Relaxed structures: OsTi on amorphous ZrO2

The learned potential PET-MAD made the oxide and the electrode by melting and quenching. DFT then relaxed the atoms toward forces of 0.1 eV/Å.

A periodic stack of oxide and electrode (O84Os38Ti38Zr42), relaxed in r2SCAN:
202
Lattice="10.5 0 0 0 10.5 0 0 0 25.6445" pbc="T T T"
Zr 0.749 6.196 0.234
Zr 9.252 9.525 0.339
Zr 9.955 2.527 0.567
Zr 6.717 1.325 0.832
O 7.87 7.832 0.769
O 0.247 4.417 0.948
O 3.223 0.547 1.014
O 5.049 2.854 0.972
O 0.002 7.936 1.127
O 0.023 0.557 1.181
O 7.819 3.034 1.262
O 4.864 8.358 1.402
O 7.626 10.14 1.57
O 4.532 5.639 1.748
O 2.438 2.969 1.756
Zr 6.463 4.58 1.769
O 1.815 6.161 2.082
O 2.321 8.803 2.34
Zr 1.671 0.199 2.397
Zr 6.958 8.218 2.498
O 5.644 1.052 2.678
O 10.324 2.689 2.708
O 7.331 6.037 2.841
Zr 3.62 7.247 2.783
Zr 1.217 4.296 2.935
Zr 4.065 2.499 3.008
Zr 0.522 7.68 3.194
O 8.848 8.017 3.457
O 5.825 3.698 3.567
O 10.261 5.715 3.572
O 0.304 9.734 3.699
O 2.666 1.171 3.804
O 5.344 7.495 3.778
O 3.116 4.207 3.942
O 8.288 0.998 4.03
O 2.258 7.208 4.373
O 7.089 9.345 4.425
Zr 6.282 0.751 4.542
Zr 9.53 2.574 4.545
Zr 8.549 6.139 4.588
O 0.803 3.64 4.946
O 8.245 4.075 4.932
Zr 9.194 9.78 4.935
O 4.577 2.155 5.13
O 4.821 9.942 5.194
O 10.319 7.687 5.462
Zr 6.166 3.765 5.608
Zr 5.782 8.136 5.71
O 10.117 1.105 5.776
O 6.534 5.914 5.771
Zr 2.678 3.746 5.867
O 6.917 1.902 6.211
Zr 3.443 0.419 6.278
Zr 1.861 7.374 6.392
O 3.979 7.656 6.587
O 2.046 9.477 6.63
O 2.164 2.009 6.789
O 4.63 4.052 6.939
O 2.269 5.387 6.909
Ti 9.305 7.798 7.137
Ti 10.432 1.475 7.645
Ti 7.066 6.206 7.629
Ti 7.125 0.94 7.942
Os 6.922 8.616 8.179
Ti 4.229 8.352 8.338
Ti 1.555 9.627 8.52
Os 9.545 9.895 8.609
Ti 2.451 1.936 8.74
Ti 9.677 5.044 8.778
Os 4.379 0.452 8.908
Ti 4.952 3.932 8.855
Ti 2.13 5.329 8.904
Os 0.367 7.293 8.851
Os 8.789 2.3 9.355
Os 7.277 4.499 9.498
Os 0.865 3.354 9.855
Os 6.216 1.864 10.024
Os 2.759 7.632 10.149
Ti 8.57 7.75 10.127
Ti 5.925 6.502 10.314
Ti 5.756 9.389 10.32
Os 7.977 10.426 10.51
Ti 0.127 0.999 10.732
Os 3.659 2.655 10.754
Os 0.473 9.016 10.969
Ti 2.901 10.103 11.099
Os 3.661 5.471 11.228
Ti 0.379 6.255 11.191
Ti 9.452 3.762 11.51
Ti 5.958 3.869 11.657
Os 8.335 5.96 11.968
Os 1.777 4.141 12.144
Os 7.898 2.004 12.239
Os 4.416 7.965 12.198
Os 7.017 8.306 12.214
Ti 5.62 0.618 12.503
Ti 8.71 10.104 12.815
Ti 2.839 1.804 13.009
Os 5.911 5.918 13.037
Ti 1.977 7.411 13.164
Os 0.986 10.181 13.19
Os 9.999 7.867 13.41
Os 10.467 5.224 13.64
Ti 10.339 1.906 13.69
Ti 3.733 4.76 13.838
Os 3.454 9.795 13.818
Os 5.889 3.001 14.04
Ti 8.149 4.254 14.075
Os 6.113 9.363 14.444
Ti 7.749 7.293 14.502
Os 1.596 3.421 14.632
Ti 7.62 1.253 14.87
Ti 4.364 7.392 14.869
Os 4.822 1.008 15.06
Os 1.542 8.754 15.396
Ti 9.743 9.873 15.358
Os 5.982 5.193 15.473
Os 2.117 0.999 15.59
Os 2.169 5.874 15.691
Ti 10.394 6.926 15.832
Os 3.86 3.31 16.082
Os 9.964 1.965 16.217
Os 10.149 4.443 16.227
Os 3.978 9.305 16.422
Ti 6.301 3.014 16.766
Os 6.357 7.773 16.91
Os 6.516 10.381 16.915
Ti 7.897 5.734 16.973
Ti 4.402 5.891 17.187
Ti 1.79 3.262 17.388
Ti 0.979 0.124 17.543
Ti 4.171 0.976 17.49
Ti 2.249 7.704 17.637
Os 8.503 0.795 17.81
Ti 8.572 9.008 18.513
O 6.233 3.106 18.692
Zr 10.222 5.269 18.806
O 8.06 5.399 18.912
O 4.73 5.374 18.977
O 2.236 3.264 19.276
O 1.439 6.209 19.261
O 1.306 0.679 19.416
O 4.325 1.11 19.438
Zr 6.492 6.846 19.453
Zr 4.412 3.345 19.641
O 2.315 8.434 19.591
O 8.011 1.426 19.72
O 9.902 3.44 19.742
Zr 6.302 0.357 20.026
Zr 7.804 3.515 19.959
Zr 3.302 6.382 20.075
O 7.183 8.895 20.07
O 9.614 9.07 20.211
Zr 2.867 10.286 20.401
O 4.883 7.513 20.622
Zr 0.513 7.72 20.638
Zr 0.889 2.412 20.67
O 6.402 4.901 20.788
O 9.933 5.954 21.001
O 3.621 4.566 21.123
O 5.636 2.389 21.248
O 4.84 10.127 21.608
O 2.519 1.446 21.663
O 8.303 3.449 21.944
O 1.66 9.48 21.897
O 2.486 6.876 21.961
Zr 8.443 9.089 22.018
O 7.446 0.366 22.176
O 1.049 3.862 22.166
O 10.309 1.306 22.289
O 6.954 7.848 22.501
O 10.18 7.98 22.536
Zr 4.922 8.024 22.593
Zr 6.082 4.305 22.659
Zr 2.685 4.806 22.941
Zr 5.072 1.325 23.019
Zr 9.683 5.083 22.993
O 7.628 5.477 23.231
O 4.688 5.893 23.249
Zr 8.512 1.904 23.259
Zr 1.452 0.733 23.406
O 4.161 3.221 23.429
Zr 1.568 8.083 23.516
O 3.472 9.005 23.63
O 6.586 2.529 23.79
O 1.074 5.934 23.787
O 3.394 0.955 24.168
O 8.499 9.03 24.189
O 9.498 3.423 24.268
O 0.771 9.687 24.51
Zr 7.538 7.104 24.551
O 5.476 7.901 24.632
O 9.428 6.271 24.775
O 1.236 2.154 24.923
O 5.655 0.284 25.005
O 2.977 4.696 25.099
O 8.59 1.106 25.218
O 2.615 7.399 25.34
Zr 3.196 2.614 25.514
Zr 4.41 6.22 25.451
Zr 4.103 9.558 25.548
O 6.37 5.531 25.576

A periodic stack of oxide and electrode (O84Os38Ti38Zr42), relaxed in r2SCAN:
202
Lattice="10.5 0 0 0 10.5 0 0 0 25.8051" pbc="T T T"
Zr 1.984 3.216 0.475
O 2.978 1.381 0.562
Zr 7.229 1.047 0.732
Zr 6.72 6.02 0.673
Zr 9.276 3.431 0.775
O 0.504 4.702 1.087
O 2.903 6.63 1.334
Zr 8.95 8.775 1.456
O 0.193 2.162 1.554
O 10.486 7.257 1.612
Zr 1.92 8.55 1.617
O 8.506 5.205 1.743
O 7.75 2.773 1.933
O 0.275 9.748 2.008
O 3.294 3.512 2.106
O 8.305 0.2 2.276
O 5.711 1.296 2.264
O 5.721 5.22 2.306
O 3.396 9.877 2.357
O 7.615 7.714 2.458
Zr 3.736 1.44 2.555
Zr 3.671 5.422 2.975
Zr 10.38 5.65 3.032
Zr 10.426 0.89 3.149
Zr 7.281 4.341 3.407
O 1.837 1.419 3.567
O 2.173 8.09 3.566
O 1.66 5.124 3.748
O 5.935 9.581 3.652
Zr 7.013 0.868 3.959
O 4.57 7.067 3.98
O 9.251 4.381 4.173
Zr 4.072 9.093 4.168
O 6.281 2.9 4.33
O 8.976 1.703 4.355
Zr 7.029 7.992 4.406
O 4.039 0.74 4.554
O 10.052 6.989 4.584
O 8.257 9.661 4.601
O 7.07 5.911 4.802
O 3.98 4.57 4.879
O 0.516 10.137 5.054
Zr 1.239 7.891 5.338
Zr 2.259 0.872 5.576
O 0.984 2.531 5.727
Zr 2.109 4.264 5.788
O 2.458 6.457 5.944
O 5.558 8.253 5.925
O 6.666 1.111 6.026
Zr 9.466 2.857 6.043
O 2.867 9.283 5.972
Zr 4.499 6.465 6.165
Zr 5.589 2.999 6.35
Zr 8.691 5.853 6.332
O 8.047 7.832 6.268
Zr 9.293 9.576 6.327
O 7.746 3.981 6.462
O 0.05 4.809 6.542
O 3.487 2.485 6.629
O 9.398 0.986 6.992
O 0.187 8.266 7.03
O 5.121 4.802 7.202
Ti 7.243 0.823 7.808
Ti 6.699 8.208 7.76
Ti 3.202 9.208 8.021
Ti 3.69 1.523 8.45
Ti 0.28 4.771 8.531
Os 8.315 3.414 8.616
Ti 3.32 4.454 8.63
Ti 10.181 1.188 8.809
Ti 6.034 5.225 8.893
Os 4.547 7.389 8.861
Ti 0.115 8.267 8.962
Os 8.406 6.329 9.056
Os 5.858 2.414 9.231
Os 2.092 6.588 9.335
Os 5.661 10.02 9.36
Os 8.353 9.259 9.467
Os 1.887 2.531 9.784
Os 1.783 10.339 9.799
Os 8.053 1.339 10.243
Os 10.092 3.124 10.637
Ti 6.846 7.333 10.729
Ti 9.977 5.899 10.992
Os 4.155 6.21 11.021
Os 4.035 0.987 11.075
Ti 4.161 3.64 11.065
Ti 7.747 4.146 11.068
Ti 3.975 8.878 11.06
Os 1.721 4.819 11.302
Os 1.329 7.726 11.414
Ti 10.069 10.124 11.378
Ti 6.751 10.047 11.797
Os 6.24 2.338 11.892
Os 9.03 8.019 12.14
Ti 1.941 2.104 12.256
Os 1.971 10.024 12.518
Os 5.864 5.12 12.566
Os 8.739 1.648 12.674
Os 5.65 7.811 12.887
Ti 10.114 3.742 13.119
Ti 2.897 6.841 13.163
Ti 4.293 10.433 13.435
Os 0.264 6.079 13.582
Os 2.614 4.413 13.796
Ti 8.083 6.349 13.81
Os 0.216 0.769 13.95
Ti 4.674 2.912 13.874
Os 7.522 3.754 13.975
Ti 0.587 8.444 14.131
Ti 8.397 9.611 14.142
Os 6.655 1.068 14.162
Ti 5.168 5.598 14.962
Os 3.383 8.362 14.973
Os 5.934 9.101 14.986
Ti 1.919 2.595 15.141
Ti 8.818 1.9 15.424
Ti 2.035 10.452 15.58
Ti 9.925 4.776 15.735
Os 4.402 1.163 15.802
Os 1.876 5.832 15.889
Os 6.316 2.964 16.045
Os 9.879 7.289 16.146
Os 7.505 5.45 16.217
Os 9.914 9.795 16.235
Os 3.784 3.733 16.614
Os 7.017 0.377 16.684
Os 0.343 1.814 16.883
Os 4.833 7.131 16.912
Ti 7.439 8.082 16.907
Ti 1.777 8.091 17.03
Ti 4.491 9.608 17.145
Ti 1.517 4.013 17.663
Ti 2.695 1.414 17.932
Ti 8.329 3.315 17.872
Ti 5.585 4.75 17.957
Ti 9.072 0.515 18.204
Ti 5.654 1.646 18.414
O 7.821 8.22 18.806
O 4.497 10.411 18.914
O 6.659 3.376 18.969
Zr 3.196 6.301 18.971
Zr 9.83 8.043 18.992
O 1.53 7.964 19.056
O 1.846 4.555 19.55
Zr 6.094 8.947 19.602
O 9.025 3.446 19.737
O 4.591 4.925 19.712
O 9.723 10.029 19.75
Zr 2.833 9.469 19.986
O 2.461 1.23 20.145
Zr 3.64 3.222 20.147
O 9.427 6.369 20.231
O 3.77 7.602 20.432
O 7.104 0.01 20.49
Zr 10.475 4.676 20.565
O 5.386 2.122 20.753
Zr 7.251 3.383 20.943
O 6.452 7.467 20.947
O 4.668 9.671 21.268
O 1.45 9.577 21.573
Zr 8.837 10.302 21.652
O 9.377 8.411 21.898
Zr 1.536 1.097 22.016
O 0.644 3.189 21.975
O 1.175 5.861 21.955
O 8.84 4.489 22.071
Zr 8.175 6.598 22.097
Zr 5.814 0.596 22.233
O 7.832 1.944 22.206
O 3.385 3.505 22.211
O 6.286 4.571 22.211
Zr 4.813 7.675 22.309
O 10.137 0.934 22.749
Zr 0.81 7.808 22.96
O 7.361 10.008 23.087
Zr 1.909 4.41 23.237
O 2.826 7.921 23.259
O 2.782 0.789 23.429
Zr 9.38 2.905 23.448
O 6.733 7.264 23.371
O 4.26 5.936 23.465
O 9.625 6.588 23.47
Zr 5.101 3.937 23.734
O 4.987 9.299 23.669
O 5.265 1.835 23.776
O 0.788 3.065 24.539
O 1.56 5.95 24.614
Zr 6.776 8.81 24.717
O 9.188 4.529 24.849
O 3.273 3.984 24.923
O 0.439 8.227 24.907
Zr 3.86 0.12 24.953
Zr 3.391 6.96 25.059
O 8.466 2.088 25.19
O 6.218 4.548 25.279
Zr 10.159 6.33 25.44
O 3.003 8.931 25.708
O 8.218 9.873 25.736
O 8.216 7.335 25.751
O 5.412 7.367 25.757
O 5.734 10.423 25.77

A periodic stack of oxide and electrode (O84Os38Ti38Zr42), relaxed in r2SCAN:
202
Lattice="10.5 0 0 0 10.5 0 0 0 25.5814" pbc="T T T"
Zr 4.285 0.267 0.059
O 2.602 1.861 0.066
Zr 3.597 3.769 0.187
Zr 7.293 1.763 0.297
O 9.178 2.815 0.304
O 9.224 8.018 0.269
O 1.37 8.114 0.408
O 8.402 0.008 0.832
O 0.531 0.51 0.823
O 8.062 5.271 0.98
O 3.04 5.491 1.212
Zr 5.096 6.506 1.329
O 5.869 10.473 1.334
O 0.018 5.687 1.552
O 3.089 10.268 1.563
O 0.977 3.203 1.662
O 6.92 7.745 1.661
O 4.094 8.087 1.894
O 7.027 2.729 2.027
Zr 9.29 3.879 2.133
Zr 8.878 6.977 2.095
Zr 2.125 1.52 2.268
O 3.632 3.16 2.297
Zr 1.992 8.551 2.309
Zr 9.629 0.026 2.456
O 10.271 8.476 2.714
Zr 1.959 4.787 2.97
O 5.418 5.729 3.02
O 9.501 1.971 3.098
Zr 4.973 9.664 3.175
Zr 5.473 2.442 3.334
O 1.183 10.327 3.338
O 8.232 5.23 3.402
O 1.925 6.817 3.382
O 3.816 0.955 3.644
O 0.101 4.36 3.848
O 6.19 0.685 4.133
O 1.622 2.147 4.178
O 3.317 8.954 4.171
O 8.792 10.123 4.23
O 6.263 8.584 4.336
O 8.701 7.325 4.358
Zr 6.565 6.521 4.459
O 5.956 3.618 4.718
O 2.724 4.954 4.907
Zr 10.26 2.175 5.04
Zr 10.102 8.776 5.104
Zr 2.428 0.304 5.155
Zr 9.478 5.481 5.193
Zr 2.829 7.029 5.378
O 4.869 6.759 5.597
Zr 7.038 10.096 5.739
O 8.887 3.539 5.799
O 0.425 6.842 5.847
O 0.26 0.413 5.95
O 1.786 8.987 6.115
O 7.416 5.651 6.157
O 0.76 3.39 6.319
O 7.657 1.419 6.521
Zr 6.911 3.4 6.549
O 2.837 1.677 6.563
Zr 2.672 3.908 6.75
O 8.764 9.048 6.657
O 4.738 3.334 7.102
Ti 5.26 7.166 7.447
Ti 2.976 8.945 7.738
Ti 10.023 3.827 7.759
Ti 10.371 9.827 7.76
Ti 4.165 1.499 7.926
Ti 0.614 6.565 7.86
Ti 8.158 5.935 8.027
Os 5.406 9.769 8.091
Os 3.056 6.495 8.351
Ti 7.712 1.154 8.483
Ti 7.768 8.752 8.634
Ti 5.045 4.375 8.771
Os 7.502 3.719 9.208
Os 1.783 4.298 9.328
Os 1.546 9.139 9.609
Os 5.738 1.774 9.834
Os 9.596 0.129 9.915
Ti 1.455 1.572 9.867
Os 9.772 5.343 9.949
Os 9.711 7.862 9.855
Os 9.809 2.657 9.966
Os 3.612 0.09 10.147
Ti 4.465 8.007 10.168
Ti 6.78 6.014 10.487
Os 6.285 9.902 10.6
Os 3.96 5.439 10.736
Ti 3.613 2.847 10.768
Ti 1.486 6.952 11.096
Ti 7.626 1.334 11.531
Os 5.968 3.682 11.622
Ti 1.109 4.236 11.716
Os 8.498 4.021 11.792
Os 8.565 9.235 11.803
Ti 0.939 9.866 11.885
Os 8.803 6.632 12.031
Os 6.405 7.896 12.152
Ti 10.285 1.964 12.503
Ti 4.089 9.621 12.492
Os 2.621 1.494 12.612
Os 3.858 6.84 12.746
Ti 5.124 1.826 13.232
Ti 6.473 5.609 13.334
Ti 3.73 4.33 13.386
Os 10.494 8.121 13.436
Os 9.327 0.098 13.737
Os 1.561 5.913 13.737
Ti 9.607 4.911 13.85
Os 6.579 10.328 13.785
Ti 7.654 2.683 14.017
Os 1.259 3.202 14.098
Os 5.217 8.064 14.436
Ti 7.926 8.093 14.447
Ti 2.34 8.211 14.545
Ti 1.425 0.4 14.558
Os 3.941 10.398 14.921
Os 5.79 4.024 15.227
Os 3.446 2.593 15.324
Os 9.746 2.442 15.364
Os 10.313 6.752 15.636
Os 3.544 5.875 15.683
Os 8.329 4.847 15.939
Os 8.222 0.416 15.954
Os 5.88 1.47 15.97
Ti 10.131 9.287 15.998
Ti 1.249 4.539 16.088
Os 6.173 6.391 16.061
Os 4.049 8.297 16.792
Ti 6.308 9.422 16.776
Ti 1.671 7.114 17.145
Os 1.811 9.805 17.069
Ti 0.368 1.467 17.162
Ti 7.593 2.854 17.228
Ti 4.443 3.993 17.201
Ti 3.893 0.793 17.308
Ti 8.45 7.164 17.255
Ti 5.447 6.96 18.319
O 6.813 8.471 18.562
O 1.466 5.919 18.705
O 10.295 1.617 18.967
O 9.523 7.879 18.969
O 4.194 3.55 19.148
O 4.357 0.394 19.219
O 7.163 3.016 19.187
Zr 0.276 9.892 19.339
Zr 3.385 9.061 19.363
Zr 3.111 5.189 19.754
Zr 5.327 2.062 19.936
O 6.711 5.986 20.032
O 4.204 7.066 20.01
Zr 0.105 6.42 20.113
Zr 7.909 8.417 20.212
O 9.7 4.551 20.284
O 1.339 8.42 20.472
Zr 0.167 2.591 20.677
O 1.815 3.75 20.715
Zr 7.698 4.249 20.712
O 1.055 0.674 20.899
O 8.858 10.035 20.891
O 9.075 7.092 21.338
O 3.925 1.969 21.52
O 6.129 3.281 21.543
O 1.564 6.127 21.474
O 3.991 5.046 21.64
O 3.467 9.593 21.566
O 8.883 2.395 21.683
Zr 5.492 6.371 21.72
O 6.285 0.641 21.772
O 6.621 8.245 21.834
Zr 2.435 0.866 22.315
Zr 2.155 7.942 22.486
Zr 8.323 0.622 22.566
O 7.224 5.488 22.604
Zr 2.317 4.43 22.747
O 4.247 7.601 22.77
Zr 5.19 9.463 22.763
O 1.266 2.515 22.945
Zr 5.409 2.252 23.174
Zr 8.697 7.2 23.294
O 4.139 0.602 23.611
O 0.247 7.727 23.596
O 1.724 9.765 23.581
O 3.9 3.555 23.726
O 8.593 9.236 23.735
O 2.316 6.268 23.819
O 9.922 0.886 23.983
O 6.824 0.47 24.213
O 7.123 3.051 24.166
O 9.454 5.576 24.256
O 7.042 7.105 24.567
O 1.502 4.207 24.837
Zr 7.343 4.981 24.766
O 5.19 9.041 24.806
Zr 0.012 9.503 24.817
Zr 0.55 2.311 25.113
Zr 0.76 6.25 25.186
O 5.366 4.973 25.531
O 5.167 2.141 25.564
Zr 7.187 8.986 25.556

A periodic stack of oxide and electrode (O84Os38Ti38Zr42), relaxed in r2SCAN:
202
Lattice="10.5 0 0 0 10.5 0 0 0 25.2746" pbc="T T T"
O 2.001 5.396 0.103
O 8.124 3.056 0.234
O 5.538 3.853 0.161
Zr 7.293 5.167 0.214
Zr 6.444 1.823 0.363
O 7.478 10.381 0.394
Zr 3.525 8.997 0.453
Zr 4.036 5.485 0.618
O 9.958 1.244 0.972
O 8.009 7.112 1.038
O 10.491 3.742 1.076
O 9.945 9.02 1.284
O 2.171 9.989 1.401
O 4.912 1.269 1.554
O 0.094 6.582 1.731
O 3.306 7.247 1.673
O 5.382 8.868 1.822
Zr 1.214 4.924 1.987
O 3.144 4.146 2.065
O 7.809 4.59 2.136
O 5.425 5.859 2.229
O 7.328 1.702 2.301
Zr 0.538 0.012 2.387
Zr 8.972 2.87 2.369
Zr 9.208 7.747 2.943
O 1.836 1.543 3.031
Zr 3.795 2.281 2.978
Zr 6.391 10.468 2.973
Zr 4.615 7.543 3.301
O 8.141 9.43 3.255
O 0.074 3.99 3.557
O 9.795 1.372 3.653
Zr 6.489 4.886 3.711
O 5.263 3.348 3.848
O 0.162 9.182 3.947
O 4.605 0.638 4.016
O 7.881 6.538 4.107
O 10.44 6.68 4.368
O 3.204 8.553 4.504
O 5.837 8.82 4.452
O 8.052 3.663 4.577
Zr 0.904 2.356 4.734
O 7.169 0.732 4.784
O 2.827 3.037 4.843
O 5.275 6.238 4.844
Zr 9.472 5.13 5.24
Zr 9.043 10.47 5.216
Zr 1.431 7.789 5.255
O 2.407 5.997 5.364
Zr 4.45 9.982 5.658
O 0.489 0.675 5.819
Zr 6.881 2.328 5.94
Zr 3.724 4.552 5.886
Zr 6.85 7.416 5.899
O 8.373 8.737 5.975
O 0.066 3.67 6.113
O 5.794 4.095 6.306
O 8.141 5.819 6.601
O 5.248 1.083 6.923
O 2.82 10.344 6.871
O 5.065 8.531 7.006
Os 1.865 6.5 7.567
Ti 0.915 0.408 7.702
Ti 0.827 3.335 7.824
Os 8.541 1.709 7.904
Ti 6.056 4.682 8.102
Ti 3.035 8.648 8.102
Os 8.2 9.255 8.054
Ti 3.589 1.391 8.181
Os 3.113 3.926 8.438
Ti 8.486 6.042 8.546
Ti 6.399 0.905 8.58
Ti 5.969 7.858 8.598
Ti 0.059 8.263 8.746
Os 4.163 6.156 9.155
Os 7.656 3.441 9.692
Ti 0.918 5.341 9.71
Ti 9.057 0.173 9.933
Os 10.132 2.77 9.883
Os 5.047 3.205 10.004
Os 1.898 10.201 9.954
Os 2.173 7.522 10.189
Ti 2.23 2.482 10.353
Os 8.367 7.742 10.402
Os 6.425 9.52 10.426
Os 4.215 0.517 10.616
Ti 6.369 5.862 10.587
Os 9.179 5.127 11.102
Os 6.751 1.49 11.305
Ti 3.436 5.002 11.298
Os 0.1 8.755 11.281
Ti 4.389 7.886 11.402
Ti 0.405 0.662 11.962
Os 0.958 3.859 11.99
Ti 9.012 2.48 12.316
Os 8.349 10.009 12.274
Ti 1.175 6.536 12.394
Os 2.518 9.204 12.442
Ti 4.769 2.604 12.466
Ti 7.145 4.079 12.533
Os 6.685 7.767 12.459
Os 9.165 7.198 12.909
Ti 5.323 10.179 13.046
Os 5.212 5.616 13.095
Ti 2.482 1.298 13.351
Os 2.921 4.115 13.706
Ti 9.742 4.882 13.903
Os 6.937 1.444 13.988
Os 2.983 6.842 14.031
Ti 0.419 9.006 14.008
Os 9.553 0.772 14.287
Os 0.524 2.775 14.278
Ti 7.901 9.031 14.519
Ti 7.462 6.106 14.645
Ti 5.228 7.649 14.78
Ti 3.242 9.605 14.929
Os 4.305 1.62 14.999
Ti 5.453 3.911 14.951
Os 8.152 3.507 15.333
Os 1.241 5.415 15.324
Os 9.84 7.208 15.633
Os 1.48 0.614 15.836
Os 5.677 9.94 15.811
Ti 2.4 3.162 16.055
Os 1.925 7.943 16.212
Os 8.097 0.198 16.386
Os 3.648 5.813 16.551
Os 7.374 7.78 16.695
Ti 9.98 1.99 16.77
Ti 6.525 2.074 16.8
Ti 10.171 9.395 16.904
Ti 6.027 5.649 17.039
Ti 8.816 5.401 17.101
Ti 3.665 0.76 17.428
Os 4.423 3.252 17.485
Ti 4.45 8.078 17.462
Ti 1.3 5.847 17.734
O 10.345 2.248 18.655
O 7.184 5.259 18.652
O 9.985 5.369 18.743
O 7.061 1.815 18.81
O 10.36 9.149 18.832
O 4.955 10.278 18.772
Zr 7.077 10.279 18.84
O 2.46 0.742 19.04
O 1.893 4.35 19.432
O 4.294 7.837 19.413
Zr 6.473 3.554 19.492
O 4.456 4.149 19.456
O 1.467 6.939 19.49
Zr 0.328 0.458 19.64
Zr 6.563 6.986 19.644
Zr 10.032 7.39 19.799
Zr 3.382 5.963 19.861
Zr 3.074 2.62 19.95
Zr 10.477 3.781 20.015
O 7.721 8.631 19.975
Zr 3.509 9.703 20.14
O 8.934 0.498 20.508
O 8.407 3.577 20.628
O 8.276 6.419 20.947
O 1.118 2.109 20.955
O 1.634 9.747 21.014
O 5.296 6.114 21.064
O 3.736 1.021 21.292
O 5.996 2.859 21.356
O 6.495 0.021 21.492
O 10.073 8.327 21.601
Zr 7.787 1.698 21.809
O 0.154 4.839 21.758
O 2.791 6.636 21.813
O 3.221 3.632 21.885
O 4.156 8.88 21.932
Zr 8.164 9.045 22.008
Zr 8.603 4.99 22.35
Zr 1.758 8.507 22.72
Zr 2.11 1.631 22.848
Zr 4.89 0.205 22.894
Zr 4.799 7.054 22.874
O 8.931 2.974 22.973
O 6.536 8.167 22.985
O 8.561 0.194 23.087
Zr 5.072 3.524 23.069
Zr 1.936 5.168 23.15
O 6.775 4.846 23.291
O 0.74 6.731 23.455
O 2.735 10.271 23.538
O 6.397 1.728 23.568
O 4.003 5.202 23.741
O 0.361 1.066 23.824
O 3.956 1.954 23.791
O 1.361 3.339 23.819
O 3.23 7.723 24.169
O 8.668 8.383 24.16
O 9.082 5.455 24.393
O 0.639 8.956 24.374
Zr 10.079 2.776 24.604
O 5.14 9.711 24.649
Zr 9.591 10.227 24.813
O 5.655 6.709 24.99
Zr 10.14 7.221 25.096
Zr 6.828 8.485 25.182
